Relaxed structures: I41md NbP(001) on P21/c ZrO2(11-1)

4 cells of NbP(001) on 1 of ZrO2(11-1), with [100] along [101]; the film is strained by +1.9% and −1.8% in the plane and +0.1% along its normal. The learned potential PET-MAD placed the film on the substrate, for up to three pairs of terminations. DFT then relaxed up to 6 Å on each side of the interface, with the rest of the substrate held and the rest of the film rigid, and the same atoms of each slab alone.

The interface (20 Nb, 48 O, 20 P and 24 Zr atoms), relaxed in r2SCAN+rVV10:
112
Lattice="6.7735 0 0 3.2502 6.5664 0 0 0 46.08" pbc="T T F"
O 4.405 2.139 7.078
O 1.409 1.271 7.526
O 6.147 4.508 7.614
O 6.006 0.114 8.007
Zr 6.158 2.23 7.97
O 3.123 4.295 8.227
Zr 4.511 5.889 8.245
Zr 3.013 2.236 8.509
Zr 7.934 5.181 8.524
O 3.235 0.074 9.04
O 7.782 3.197 9.224
O 4.978 2.363 9.576
O 4.263 6.176 10.214
O 8.239 5.456 10.606
O 2.769 2.034 10.8
Zr 6.24 6.392 11.145
O 6.053 4.342 11.294
Zr 8.021 3.399 11.382
Zr 4.729 2.778 11.568
O 6.696 1.851 11.697
Zr 9.738 6.395 11.839
O 3.222 4.189 12.161
O 4.497 0.752 12.344
O 4.926 6.53 12.722
O 7.801 3.821 13.406
O 4.98 3.032 13.784
O 9.509 6.17 13.974
Zr 2.99 3.955 14.305
O 2.789 1.919 14.461
Zr 4.752 1.017 14.568
Zr 1.475 0.35 14.726
O 6.688 6.014 14.834
Zr 6.487 3.979 14.99
O 6.742 1.763 15.321
O 4.497 4.901 15.511
O 8.45 4.113 15.889
O 4.551 1.404 16.573
O 1.73 0.616 16.951
O 6.259 3.754 17.141
Zr 6.514 1.538 17.472
O 9.563 6.069 17.627
Zr 4.752 5.167 17.735
Zr 8.249 4.5 17.893
O 3.438 3.598 18.001
Zr 3.237 1.562 18.157
O 6.742 5.913 18.488
O 1.247 2.485 18.678
O 5.2 1.696 19.055
O 4.551 5.554 19.74
O 8.489 4.77 20.113
O 3.006 1.325 20.303
Zr 6.501 5.685 20.657
Zr 1.511 2.752 20.867
O 6.316 3.655 20.881
Zr 4.993 2.05 21.05
O 6.956 1.177 21.142
Zr 3.221 5.723 21.334
O 3.511 3.512 21.586
O 4.752 0.046 21.865
O 5.217 5.905 22.292
O 8.168 3.04 22.887
O 5.12 2.266 23.236
O 2.964 5.429 23.456
Zr 3.303 3.264 23.75
Zr 5.017 0.276 24.244
Zr 6.679 3.202 24.315
Zr 4.875 6.217 24.299
O 3.06 1.19 24.453
O 6.971 5.26 24.611
O 6.979 1.169 24.655
O 4.786 4.245 24.925
O 2.146 3.354 25.415
Nb 2.73 1.631 26.672
Nb 6.144 4.703 26.735
Nb 6.198 1.352 26.808
Nb 2.582 4.747 26.942
P 4.469 6.379 27.6
P 4.471 3.062 27.724
P 7.695 6.407 27.684
P 7.719 3.079 27.791
Nb 1.043 1.427 29.633
Nb 4.413 1.454 29.623
Nb 4.363 4.735 29.606
Nb 7.738 4.75 29.652
P 2.692 3.097 30.585
P 6.085 3.084 30.586
P 6.011 6.372 30.581
P 9.409 6.372 30.575
Nb 4.388 3.093 32.474
Nb 7.775 3.093 32.474
Nb 4.32 6.376 32.474
Nb 7.706 6.376 32.474
P 2.73 1.453 33.421
P 6.117 1.453 33.421
P 2.662 4.736 33.421
P 6.049 4.736 33.421
Nb 2.701 3.093 35.321
Nb 6.088 3.093 35.321
Nb 6.019 6.376 35.321
Nb 9.406 6.376 35.321
P 1.041 1.45 36.284
P 4.427 1.45 36.284
P 4.359 4.734 36.284
P 7.746 4.734 36.284
Nb 2.738 1.447 38.212
Nb 6.125 1.447 38.212
Nb 2.67 4.73 38.212
Nb 6.056 4.73 38.212
P 4.395 3.089 39.101
P 7.782 3.089 39.101
P 4.327 6.372 39.101
P 7.713 6.372 39.101

The strained slab of I41md NbP(001) alone (20 Nb and 20 P atoms), relaxed in r2SCAN+rVV10:
40
Lattice="6.7735 0 0 3.2502 6.5664 0 0 0 25.6" pbc="T T F"
Nb 2.706 1.483 6.633
Nb 6.092 1.483 6.634
Nb 2.638 4.766 6.634
Nb 6.024 4.766 6.633
P 4.365 3.125 7.45
P 7.751 3.125 7.449
P 4.297 6.408 7.449
P 7.683 6.408 7.449
Nb 1.013 1.483 9.385
Nb 4.399 1.483 9.385
Nb 4.331 4.766 9.385
Nb 7.718 4.766 9.385
P 2.672 3.125 10.339
P 6.059 3.125 10.339
P 5.99 6.408 10.339
P 9.377 6.408 10.339
Nb 4.365 3.125 12.229
Nb 7.752 3.125 12.229
Nb 4.297 6.408 12.229
Nb 7.684 6.408 12.229
P 2.708 1.484 13.176
P 6.094 1.484 13.176
P 2.639 4.767 13.176
P 6.026 4.767 13.176
Nb 2.679 3.124 15.076
Nb 6.065 3.124 15.076
Nb 5.997 6.407 15.076
Nb 9.384 6.407 15.076
P 1.018 1.482 16.039
P 4.405 1.482 16.039
P 4.337 4.765 16.039
P 7.723 4.765 16.039
Nb 2.715 1.478 17.967
Nb 6.102 1.478 17.967
Nb 2.647 4.762 17.967
Nb 6.034 4.762 17.967
P 4.372 3.12 18.855
P 7.759 3.12 18.855
P 4.304 6.404 18.855
P 7.691 6.404 18.855
